Relaxed structures from a DFT study of Cl on Cu's site at the top of the slip by 1/6[11-2] on (111) in Cu (Fm-3m)

They can include metastable forms and reference structures, such as a clean host or a free molecule. Learned potentials proposed many of the starting structures, and made any amorphous part.

A guest at one site (ClCu131), relaxed in r2SCAN with the slip held:
132
Lattice="7.5852 -4.3793 0 0 8.7586 0 -0.5942 -0.343 22.775" pbc="T T T"
Cu 6.321 -3.65 0.986
Cu 2.529 -1.459 0.984
Cu 5.058 -1.46 0.988
Cu 1.263 0.729 0.984
Cu 3.793 0.729 0.984
Cu 6.322 0.729 0.986
Cu 0.001 2.919 0.984
Cu 2.528 2.92 0.984
Cu 5.057 2.92 0.985
Cu 1.265 5.11 0.988
Cu 3.792 5.11 0.986
Cu -0.001 7.299 0.986
Cu 5.057 -2.92 3.044
Cu 1.264 -0.731 3.044
Cu 3.793 -0.73 3.045
Cu 6.325 -0.732 3.043
Cu -0.001 1.46 3.044
Cu 2.528 1.459 3.04
Cu 5.058 1.459 3.042
Cu 1.264 3.65 3.045
Cu 6.317 3.647 3.043
Cu 3.792 3.651 3.042
Cu 0 5.839 3.044
Cu 2.529 5.844 3.043
Cu 3.794 -2.19 5.109
Cu 6.321 -2.19 5.109
Cu -0.013 -0.007 5.089
Cu 2.529 -0.004 5.102
Cu 5.07 -0.008 5.089
Cu 1.261 2.192 5.102
Cu 3.796 2.191 5.097
Cu 6.321 2.188 5.106
Cu 0 4.381 5.109
Cu 2.528 4.395 5.089
Cu 5.056 4.38 5.106
Cu 1.264 6.569 5.109
Cu 1.231 0.711 7.112
Cu 3.827 0.716 7.114
Cu 2.534 2.956 7.114
Cu 6.314 -3.651 7.167
Cu 2.529 -1.46 7.178
Cu 5.057 -1.459 7.173
Cu 6.323 0.728 7.169
Cu 0 2.92 7.178
Cu 5.058 2.921 7.17
Cu 1.265 5.109 7.173
Cu 3.792 5.112 7.169
Cu -0.005 7.293 7.167
Cu 5.139 1.475 9.248
Cu 3.847 3.713 9.248
Cu 5.056 -2.902 9.253
Cu 1.205 -0.797 9.254
Cu 3.836 -0.765 9.258
Cu 6.335 -0.724 9.256
Cu -0.088 1.442 9.254
Cu 6.317 3.647 9.258
Cu 1.255 3.705 9.258
Cu 0.015 5.83 9.253
Cu 2.541 5.849 9.256
Cl 2.467 1.424 9.369
Cu 4.458 -1.802 11.401
Cu 6.992 -1.805 11.396
Cu 0.612 0.353 11.448
Cu 5.725 0.387 11.387
Cu 4.515 2.607 11.428
Cu 6.998 2.564 11.384
Cu 0.669 4.762 11.401
Cu 3.198 4.764 11.387
Cu 5.72 4.778 11.384
Cu 1.933 6.957 11.396
Cu 3.219 0.368 11.478
Cu 1.928 2.604 11.478
Cu 6.981 -3.254 13.474
Cu 3.194 -1.084 13.477
Cu 5.722 -1.067 13.463
Cu 1.924 1.111 13.48
Cu 4.468 1.125 13.473
Cu 6.992 1.118 13.459
Cu 0.658 3.308 13.477
Cu 3.209 3.307 13.473
Cu 5.744 3.317 13.478
Cu 1.937 5.489 13.463
Cu 4.465 5.496 13.459
Cu 0.672 7.673 13.474
Cu 5.725 -2.53 15.527
Cu 1.934 -0.346 15.535
Cu 4.461 -0.343 15.526
Cu 6.989 -0.34 15.524
Cu 0.667 1.848 15.535
Cu 3.197 1.846 15.534
Cu 5.728 1.847 15.526
Cu 1.934 4.035 15.526
Cu 4.463 4.037 15.526
Cu 6.996 4.039 15.531
Cu 0.672 6.223 15.527
Cu 3.2 6.223 15.524
Cu 4.462 -1.803 17.584
Cu 6.989 -1.8 17.586
Cu 0.671 0.387 17.591
Cu 3.199 0.386 17.589
Cu 5.725 0.387 17.584
Cu 1.934 2.578 17.589
Cu 4.464 2.577 17.587
Cu 6.991 2.577 17.583
Cu 0.67 4.766 17.584
Cu 3.198 4.765 17.584
Cu 5.728 4.766 17.583
Cu 1.935 6.953 17.586
Cu 6.99 -3.261 19.644
Cu 3.199 -1.074 19.644
Cu 5.726 -1.073 19.646
Cu 1.935 1.117 19.646
Cu 4.464 1.116 19.645
Cu 6.991 1.117 19.642
Cu 0.669 3.307 19.644
Cu 3.199 3.308 19.645
Cu 5.727 3.306 19.645
Cu 1.934 5.495 19.646
Cu 4.463 5.496 19.642
Cu 0.67 7.684 19.644
Cu 5.726 -2.533 21.703
Cu 1.934 -0.343 21.701
Cu 4.463 -0.344 21.702
Cu 6.992 -0.342 21.702
Cu 0.67 1.847 21.701
Cu 3.199 1.847 21.702
Cu 5.727 1.846 21.703
Cu 1.934 4.037 21.702
Cu 4.462 4.037 21.703
Cu 6.99 4.036 21.7
Cu 0.669 6.226 21.703
Cu 3.199 6.226 21.702

A guest at one site (ClCu131), relaxed in r2SCAN with the slip held:
132
Lattice="7.5852 -4.3793 0 0 8.7586 0 -0.5942 -0.343 22.775" pbc="T T T"
Cu 6.32 -3.65 0.977
Cu 2.529 -1.461 0.979
Cu 5.061 -1.462 0.978
Cu 1.264 0.73 0.973
Cu 3.794 0.729 0.977
Cu 6.321 0.73 0.978
Cu 0 2.92 0.979
Cu 2.528 2.921 0.977
Cu 5.053 2.917 0.978
Cu 1.264 5.115 0.978
Cu 3.793 5.109 0.978
Cu -0.001 7.298 0.977
Cu 5.056 -2.92 3.043
Cu 1.264 -0.734 3.033
Cu 3.806 -0.738 3.025
Cu 6.321 -0.727 3.043
Cu -0.004 1.462 3.033
Cu 2.532 1.462 3.032
Cu 5.058 1.459 3.041
Cu 6.307 3.641 3.023
Cu 1.264 3.665 3.025
Cu 3.792 3.651 3.041
Cu -0.001 5.839 3.043
Cu 2.531 5.838 3.043
Cu -0.035 -0.02 5.044
Cu 2.562 -0.02 5.045
Cu 1.264 2.229 5.045
Cu 3.793 -2.191 5.109
Cu 6.316 -2.186 5.108
Cu 5.059 0.002 5.106
Cu 3.797 2.192 5.104
Cu 6.321 2.187 5.105
Cu -0.001 4.38 5.109
Cu 2.531 4.38 5.106
Cu 5.055 4.381 5.105
Cu 1.266 6.563 5.108
Cu 6.251 -3.649 7.187
Cu 2.563 -1.517 7.194
Cu 5.058 -1.458 7.192
Cl 1.261 0.728 7.245
Cu 3.86 0.73 7.188
Cu 6.321 0.728 7.187
Cu 5.056 2.919 7.183
Cu -0.032 2.978 7.194
Cu 2.562 2.978 7.188
Cu 1.267 5.109 7.192
Cu 3.792 5.11 7.187
Cu -0.035 7.239 7.187
Cu 5.048 -2.92 9.269
Cu 3.802 -0.729 9.283
Cu 6.325 -0.729 9.279
Cu 5.065 1.457 9.266
Cu 6.306 3.641 9.268
Cu 1.27 3.657 9.283
Cu 3.794 3.657 9.266
Cu -0.005 5.832 9.269
Cu 2.531 5.842 9.279
Cu 1.257 -0.778 9.359
Cu -0.045 1.477 9.359
Cu 2.578 1.488 9.356
Cu 4.468 -1.805 11.404
Cu 6.982 -1.786 11.428
Cu 0.675 0.39 11.424
Cu 3.196 0.37 11.417
Cu 5.727 0.394 11.395
Cu 1.918 2.583 11.417
Cu 4.456 2.573 11.39
Cu 6.992 2.58 11.386
Cu 0.671 4.772 11.404
Cu 3.205 4.762 11.395
Cu 5.731 4.765 11.386
Cu 1.945 6.94 11.428
Cu 5.728 3.307 13.45
Cu 6.987 -3.262 13.468
Cu 3.199 -1.076 13.473
Cu 5.723 -1.065 13.467
Cu 1.934 1.117 13.477
Cu 4.461 1.118 13.46
Cu 6.993 1.121 13.459
Cu 0.668 3.308 13.473
Cu 3.199 3.304 13.46
Cu 1.939 5.489 13.467
Cu 4.467 5.495 13.459
Cu 0.668 7.682 13.468
Cu 5.725 -2.529 15.522
Cu 1.934 -0.346 15.527
Cu 4.461 -0.341 15.524
Cu 6.99 -0.339 15.522
Cu 0.667 1.847 15.527
Cu 3.2 1.847 15.524
Cu 5.727 1.849 15.514
Cu 1.935 4.033 15.524
Cu 4.464 4.035 15.514
Cu 6.99 4.035 15.521
Cu 0.672 6.222 15.522
Cu 3.201 6.224 15.522
Cu 4.462 -1.802 17.583
Cu 6.99 -1.801 17.58
Cu 0.669 0.386 17.581
Cu 3.198 0.387 17.582
Cu 5.726 0.389 17.578
Cu 1.934 2.576 17.582
Cu 4.463 2.577 17.579
Cu 6.992 2.575 17.576
Cu 0.67 4.765 17.583
Cu 3.2 4.765 17.578
Cu 5.726 4.767 17.576
Cu 1.936 6.954 17.58
Cu 6.99 -3.262 19.634
Cu 3.199 -1.073 19.638
Cu 5.727 -1.071 19.638
Cu 1.934 1.117 19.637
Cu 4.463 1.116 19.638
Cu 6.99 1.117 19.638
Cu 0.67 3.307 19.638
Cu 3.198 3.307 19.638
Cu 5.727 3.306 19.634
Cu 1.936 5.496 19.638
Cu 4.462 5.495 19.638
Cu 0.67 7.685 19.634
Cu 5.729 -2.534 21.694
Cu 1.935 -0.344 21.694
Cu 4.464 -0.344 21.697
Cu 6.991 -0.342 21.697
Cu 0.669 1.848 21.694
Cu 3.197 1.846 21.695
Cu 5.725 1.847 21.696
Cu 1.934 4.038 21.697
Cu 4.462 4.035 21.696
Cu 6.99 4.036 21.692
Cu 0.67 6.228 21.694
Cu 3.2 6.226 21.697

A guest at one site (ClCu131), relaxed in r2SCAN with the slip held:
132
Lattice="7.5852 -4.3793 0 0 8.7586 0 -0.5942 -0.343 22.775" pbc="T T T"
Cu 6.317 -3.647 0.968
Cu 2.542 -1.468 0.959
Cu 5.057 -1.458 0.977
Cu 1.268 0.732 0.967
Cu 3.794 0.729 0.977
Cu 6.319 0.73 0.976
Cu 0 2.936 0.959
Cu 2.528 2.921 0.977
Cu 5.043 2.912 0.959
Cu 1.266 5.108 0.977
Cu 3.791 5.108 0.976
Cu 0 7.294 0.968
Cu 5.05 -2.915 3.042
Cu 1.302 -0.752 2.976
Cu 3.795 -0.728 3.042
Cu 6.318 -0.728 3.043
Cu -0.001 1.504 2.976
Cu 2.535 1.463 3.041
Cu 5.057 1.457 3.042
Cu 6.282 3.627 2.977
Cu 1.267 3.651 3.042
Cu 3.79 3.651 3.042
Cu 0 5.831 3.042
Cu 2.529 5.836 3.043
Cu 3.793 -2.189 5.127
Cu 6.286 -2.128 5.127
Cl -0.001 -0.001 5.131
Cu 2.599 0 5.127
Cu 5.057 0.001 5.127
Cu 6.286 2.128 5.127
Cu 3.792 2.189 5.126
Cu 1.299 2.251 5.127
Cu 0 4.379 5.127
Cu 2.529 4.379 5.127
Cu 4.986 4.38 5.127
Cu 1.3 6.507 5.127
Cu 2.535 -1.464 7.212
Cu 5.056 -1.457 7.212
Cu 3.795 0.728 7.21
Cu 6.318 0.729 7.211
Cu 0 2.927 7.212
Cu 2.528 2.923 7.21
Cu 5.049 2.915 7.212
Cu 1.267 5.107 7.212
Cu 3.79 5.107 7.211
Cu 6.283 -3.627 7.279
Cu 1.304 0.753 7.278
Cu 0 7.255 7.279
Cu 5.042 -2.913 9.299
Cu 1.269 -0.731 9.287
Cu 3.794 -0.728 9.279
Cu 6.319 -0.73 9.277
Cu 0.002 1.465 9.287
Cu 2.545 1.469 9.297
Cu 5.056 1.457 9.276
Cu 6.316 3.647 9.29
Cu 1.266 3.65 9.279
Cu 3.789 3.65 9.276
Cu -0.001 5.823 9.299
Cu 2.528 5.837 9.277
Cu 4.462 -1.798 11.402
Cu 6.988 -1.802 11.396
Cu 0.669 0.386 11.403
Cu 3.197 0.384 11.4
Cu 5.729 0.39 11.398
Cu 1.931 2.577 11.4
Cu 4.463 2.577 11.391
Cu 6.991 2.575 11.403
Cu 0.674 4.764 11.402
Cu 3.203 4.767 11.398
Cu 5.726 4.767 11.403
Cu 1.933 6.953 11.396
Cu 6.99 -3.261 13.459
Cu 3.196 -1.074 13.458
Cu 5.727 -1.071 13.457
Cu 1.934 1.117 13.46
Cu 4.462 1.118 13.454
Cu 6.992 1.115 13.459
Cu 0.668 3.305 13.458
Cu 3.199 3.305 13.454
Cu 5.726 3.306 13.458
Cu 1.936 5.496 13.457
Cu 4.462 5.498 13.459
Cu 0.671 7.684 13.459
Cu 5.727 -2.531 15.515
Cu 1.935 -0.344 15.515
Cu 4.462 -0.342 15.513
Cu 6.991 -0.343 15.518
Cu 0.67 1.847 15.515
Cu 3.198 1.847 15.516
Cu 5.727 1.845 15.513
Cu 1.935 4.036 15.513
Cu 4.462 4.037 15.513
Cu 6.991 4.036 15.515
Cu 0.671 6.225 15.515
Cu 3.198 6.226 15.518
Cu 4.464 -1.802 17.572
Cu 6.991 -1.802 17.572
Cu 0.67 0.387 17.571
Cu 3.199 0.386 17.573
Cu 5.725 0.387 17.573
Cu 1.933 2.577 17.573
Cu 4.462 2.576 17.57
Cu 6.991 2.576 17.57
Cu 0.671 4.767 17.572
Cu 3.198 4.765 17.573
Cu 5.727 4.766 17.57
Cu 1.935 6.955 17.572
Cu 6.991 -3.261 19.629
Cu 3.199 -1.074 19.631
Cu 5.727 -1.072 19.632
Cu 1.933 1.116 19.63
Cu 4.461 1.117 19.631
Cu 6.991 1.119 19.628
Cu 0.669 3.308 19.631
Cu 3.198 3.305 19.631
Cu 5.726 3.306 19.627
Cu 1.935 5.496 19.632
Cu 4.464 5.495 19.628
Cu 0.671 7.685 19.629
Cu 5.727 -2.532 21.687
Cu 1.936 -0.344 21.687
Cu 4.462 -0.343 21.687
Cu 6.991 -0.338 21.688
Cu 0.67 1.849 21.687
Cu 3.194 1.844 21.689
Cu 5.726 1.846 21.687
Cu 1.934 4.036 21.687
Cu 4.462 4.036 21.687
Cu 6.991 4.036 21.683
Cu 0.671 6.225 21.687
Cu 3.203 6.223 21.688

A guest at one site (ClCu131), relaxed in r2SCAN with the slip held:
132
Lattice="7.5852 -4.3793 0 0 8.7586 0 -0.5942 -0.343 22.775" pbc="T T T"
Cu 5.057 -1.46 0.997
Cu 7.549 -1.398 0.997
Cl 1.265 0.73 0.997
Cu 3.863 0.73 0.997
Cu 6.321 0.731 0.997
Cu 5.057 2.92 0.997
Cu 7.55 2.858 0.997
Cu 2.564 2.981 0.997
Cu 1.264 5.109 0.997
Cu 3.793 5.108 0.997
Cu 6.25 5.109 0.997
Cu 2.564 7.237 0.997
Cu 5.054 -2.921 3.082
Cu 1.265 -0.774 3.148
Cu 3.799 -0.734 3.083
Cu 6.321 -0.726 3.081
Cu -0.038 1.482 3.148
Cu 2.567 1.482 3.147
Cu 5.059 1.458 3.081
Cu 6.314 3.645 3.083
Cu 1.264 3.657 3.083
Cu 3.792 3.652 3.081
Cu -0.003 5.838 3.082
Cu 2.531 5.837 3.081
Cu 3.793 -2.192 5.147
Cu 5.058 0.001 5.147
Cu 6.321 2.188 5.147
Cu -0.002 4.38 5.147
Cu 2.53 4.379 5.147
Cu 5.055 4.38 5.147
Cu 6.307 -2.181 5.165
Cu -0.004 -0.002 5.157
Cu 2.532 -0.002 5.156
Cu 1.264 2.194 5.156
Cu 3.806 2.198 5.165
Cu 1.265 6.553 5.165
Cu 6.319 -3.649 7.211
Cu 2.529 -1.461 7.211
Cu 5.053 -1.457 7.21
Cu 1.264 0.73 7.215
Cu 3.794 0.73 7.212
Cu 6.321 0.73 7.211
Cu 0 2.92 7.211
Cu 2.529 2.92 7.212
Cu 5.061 2.922 7.21
Cu 1.265 5.104 7.21
Cu 3.793 5.109 7.211
Cu 0 7.297 7.211
Cu 5.055 -2.918 9.269
Cu 1.264 -0.731 9.271
Cu 3.791 -0.729 9.271
Cu 6.32 -0.73 9.268
Cu -0.001 1.46 9.271
Cu 2.53 1.46 9.271
Cu 5.058 1.461 9.269
Cu 1.264 3.648 9.271
Cu 3.795 3.649 9.269
Cu 6.322 3.65 9.269
Cu 0.001 5.837 9.269
Cu 2.528 5.838 9.268
Cu 4.462 -1.803 11.386
Cu 6.991 -1.801 11.384
Cu 0.671 0.387 11.384
Cu 3.199 0.386 11.385
Cu 5.726 0.387 11.382
Cu 1.934 2.577 11.385
Cu 4.462 2.576 11.386
Cu 6.992 2.576 11.382
Cu 0.669 4.766 11.386
Cu 3.198 4.766 11.382
Cu 5.727 4.767 11.382
Cu 1.935 6.955 11.384
Cu 6.991 -3.262 13.44
Cu 3.199 -1.073 13.442
Cu 5.728 -1.072 13.443
Cu 1.935 1.117 13.442
Cu 4.463 1.115 13.444
Cu 6.99 1.117 13.443
Cu 0.67 3.307 13.442
Cu 3.197 3.307 13.444
Cu 5.727 3.306 13.44
Cu 1.935 5.497 13.443
Cu 4.462 5.495 13.443
Cu 0.67 7.685 13.44
Cu 5.728 -2.534 15.498
Cu 1.935 -0.344 15.498
Cu 4.464 -0.345 15.501
Cu 6.991 -0.342 15.501
Cu 0.67 1.848 15.498
Cu 3.198 1.846 15.5
Cu 5.725 1.847 15.501
Cu 1.933 4.038 15.501
Cu 4.462 4.035 15.501
Cu 6.99 4.036 15.497
Cu 0.67 6.228 15.498
Cu 3.2 6.226 15.501
Cu 4.467 -1.806 17.558
Cu 6.991 -1.802 17.557
Cu 0.67 0.387 17.553
Cu 3.2 0.386 17.557
Cu 5.726 0.387 17.557
Cu 1.935 2.578 17.557
Cu 4.459 2.574 17.558
Cu 6.99 2.576 17.556
Cu 0.67 4.771 17.558
Cu 3.198 4.766 17.557
Cu 5.726 4.766 17.556
Cu 1.935 6.955 17.557
Cu 6.987 -3.26 19.612
Cu 3.212 -1.081 19.603
Cu 5.727 -1.071 19.621
Cu 1.938 1.119 19.611
Cu 4.464 1.116 19.622
Cu 6.989 1.116 19.621
Cu 0.67 3.323 19.603
Cu 3.199 3.308 19.622
Cu 5.713 3.299 19.603
Cu 1.936 5.495 19.621
Cu 4.461 5.494 19.621
Cu 0.67 7.681 19.612
Cu 1.972 -0.366 21.621
Cu 0.669 1.891 21.621
Cu 6.952 4.014 21.621
Cu 5.72 -2.529 21.686
Cu 4.465 -0.341 21.687
Cu 6.988 -0.341 21.687
Cu 5.727 1.844 21.687
Cu 3.205 1.851 21.686
Cu 1.937 4.038 21.687
Cu 4.46 4.038 21.687
Cu 0.67 6.218 21.686
Cu 3.199 6.222 21.687

A guest at one site (ClCu131), relaxed in r2SCAN with the slip held:
132
Lattice="7.5852 -4.3793 0 0 8.7586 0 -0.5942 -0.343 22.775" pbc="T T T"
Cu 6.321 -3.646 1.016
Cu 2.525 -1.461 1.016
Cu 5.06 -1.462 1.016
Cu 1.257 0.726 1.018
Cu 6.328 0.726 1.017
Cu -0.003 2.917 1.016
Cu 1.264 5.113 1.016
Cu 3.792 5.117 1.017
Cu 0.003 7.297 1.016
Cu 3.793 0.686 1.082
Cu 2.49 2.942 1.082
Cu 5.096 2.942 1.082
Cu 5.059 -2.919 3.082
Cu 1.264 -0.732 3.082
Cu 3.793 -0.746 3.1
Cu 6.321 -0.732 3.082
Cu -0.002 1.461 3.082
Cu 2.524 1.457 3.092
Cu 5.061 1.458 3.091
Cu 1.25 3.658 3.1
Cu 3.793 3.654 3.091
Cu 6.335 3.657 3.1
Cu 0.001 5.841 3.082
Cu 2.527 5.84 3.082
Cu 3.793 -2.195 5.146
Cu 6.321 -2.19 5.147
Cu 0.004 0.002 5.146
Cu 2.528 -0.002 5.147
Cu 5.057 -0.001 5.146
Cu 1.262 2.19 5.147
Cu 6.322 2.19 5.147
Cu -0.004 4.382 5.146
Cu 2.528 4.38 5.146
Cu 5.058 4.38 5.147
Cu 1.264 6.569 5.147
Cu 3.793 2.19 5.15
Cu 6.322 -3.65 7.203
Cu 2.529 -1.461 7.202
Cu 5.056 -1.461 7.202
Cu 1.265 0.73 7.203
Cu 3.793 0.729 7.204
Cu 6.319 0.731 7.205
Cu -0.001 2.921 7.202
Cu 2.528 2.92 7.204
Cu 5.058 2.92 7.206
Cu 1.263 5.109 7.202
Cu 3.793 5.107 7.205
Cu 0 7.3 7.203
Cu 5.058 -2.92 9.262
Cu 1.265 -0.731 9.261
Cu 3.793 -0.731 9.262
Cu 6.32 -0.731 9.262
Cu 0 1.461 9.261
Cu 2.528 1.459 9.262
Cu 5.056 1.459 9.264
Cu 3.792 3.649 9.264
Cu 1.264 3.65 9.262
Cu 6.322 3.65 9.265
Cu 0 5.84 9.262
Cu 2.527 5.839 9.262
Cu 4.464 -1.803 11.376
Cu 6.991 -1.804 11.377
Cu 0.669 0.386 11.373
Cu 3.199 0.387 11.374
Cu 5.727 0.386 11.376
Cu 1.935 2.577 11.374
Cu 4.463 2.577 11.376
Cu 6.991 2.575 11.377
Cu 0.671 4.767 11.376
Cu 3.198 4.767 11.376
Cu 5.726 4.767 11.377
Cu 1.933 6.956 11.377
Cu 6.991 -3.264 13.436
Cu 3.198 -1.071 13.433
Cu 5.728 -1.073 13.436
Cu 1.933 1.116 13.432
Cu 4.463 1.116 13.434
Cu 6.992 1.115 13.436
Cu 0.672 3.305 13.433
Cu 3.198 3.307 13.434
Cu 5.726 3.306 13.435
Cu 1.935 5.497 13.436
Cu 4.462 5.498 13.436
Cu 0.669 7.686 13.436
Cu 5.727 -2.533 15.492
Cu 1.933 -0.344 15.491
Cu 4.463 -0.344 15.492
Cu 6.995 -0.346 15.492
Cu 0.669 1.846 15.491
Cu 3.198 1.846 15.488
Cu 5.729 1.846 15.491
Cu 1.934 4.037 15.492
Cu 4.463 4.038 15.491
Cu 6.987 4.034 15.493
Cu 0.67 6.226 15.492
Cu 3.198 6.231 15.492
Cu 0.656 0.379 17.538
Cu 3.198 0.382 17.547
Cu 5.741 0.379 17.538
Cu 1.93 2.579 17.547
Cu 4.467 2.579 17.546
Cu 3.198 4.782 17.538
Cu 4.464 -1.804 17.556
Cu 6.99 -1.804 17.556
Cu 6.993 2.576 17.556
Cu 0.67 4.768 17.556
Cu 5.727 4.768 17.556
Cu 1.932 6.955 17.556
Cu 6.988 -3.261 19.622
Cu 3.199 -1.081 19.621
Cu 5.727 -1.076 19.622
Cu 1.895 1.094 19.556
Cu 4.501 1.094 19.556
Cu 6.994 1.119 19.622
Cu 0.663 3.31 19.621
Cu 5.734 3.31 19.62
Cu 3.198 3.351 19.556
Cu 1.931 5.498 19.622
Cu 4.466 5.497 19.622
Cu 0.67 7.683 19.622
Cu 5.727 -2.533 21.707
Cu 1.899 -0.404 21.706
Cu 4.498 -0.405 21.707
Cu 6.991 -0.343 21.707
Cu 0.599 1.847 21.706
Cl 3.198 1.847 21.707
Cu 5.798 1.846 21.707
Cu 6.991 4.036 21.707
Cu 1.898 4.098 21.707
Cu 4.498 4.098 21.707
Cu 0.67 6.226 21.707
Cu 3.198 6.226 21.707
